Relaxed surfaces of SiO3Cu2 (P-3)

Miller indices refer to the conventional cell with roughly a = 11.8 Å, c = 6.2 Å. A slab's termination, or an adsorbate's site, needn't be the most stable one. Unless it was free, the lattice is the bulk crystal's, which may come from another functional.

A (0001) slab (24 Cu, 36 O and 12 Si atoms), relaxed in r2SCAN:
72
Lattice="11.6521 0 0 -5.826 10.091 0 0 0 26.251" pbc="T T F"
O 4.032 0.528 8.831
Cu 4.566 2.603 8.778
Cu 7.115 2.653 8.778
O 9.178 3.228 8.831
Cu 5.797 4.835 8.778
O 4.268 6.335 8.831
Cu 5.829 0.53 8.907
O 7.623 0.683 8.857
O 2.606 3.148 8.857
Cu 3.37 4.778 8.907
Cu 8.279 4.783 8.907
O 7.25 6.26 8.857
O 0.057 2.701 9.551
O -3.515 8.691 9.551
O 3.458 8.79 9.551
Si 8.582 0.078 10.028
Si 1.603 2.62 10.028
Si -1.499 2.69 10.008
Si 4.246 7.448 10.008
Si 7.293 7.393 10.028
Si -2.747 10.044 10.008
O 1.968 1.079 10.391
O 9.733 1.164 10.391
O 5.777 7.847 10.391
O -1.658 3.649 11.329
Cu -2.662 5.197 11.342
Cu 2.656 5.187 11.342
O 3.494 6.831 11.329
O -1.837 9.702 11.329
Cu 0.005 9.798 11.342
O 1.79 3.559 11.355
O -3.639 6.761 11.355
O 1.849 9.862 11.355
Cu 7.761 0.079 13.139
Cu 2.014 3.33 13.139
Cu -1.877 3.409 13.112
Cu 7.703 6.682 13.139
Cu 3.812 6.761 13.112
Cu -1.935 10.012 13.112
O 3.977 0.229 14.896
Cu 5.821 0.293 14.909
O 7.663 0.389 14.922
O 2.332 3.26 14.922
O 9.465 3.33 14.896
Cu 3.17 4.904 14.909
Cu 8.488 4.894 14.909
O 7.484 6.442 14.922
O 4.036 6.532 14.896
O 0.049 2.244 15.86
O -3.907 8.927 15.86
O 3.858 9.012 15.86
Si 8.573 0.047 16.243
Si 1.58 2.643 16.243
Si -1.467 2.698 16.223
Si 7.325 7.401 16.243
Si 4.224 7.471 16.223
Si -2.756 10.013 16.223
O 2.368 1.301 16.7
O 9.341 1.4 16.7
O 5.769 7.39 16.7
Cu -2.453 5.308 17.344
Cu 2.456 5.313 17.344
Cu -0.003 9.561 17.344
O -1.424 3.831 17.394
O 1.559 3.756 17.42
O -3.352 6.863 17.42
O 3.22 6.943 17.394
O -1.796 9.408 17.394
O 1.794 9.563 17.42
Cu 0.029 5.256 17.473
Cu -1.289 7.438 17.473
Cu 1.26 7.488 17.473
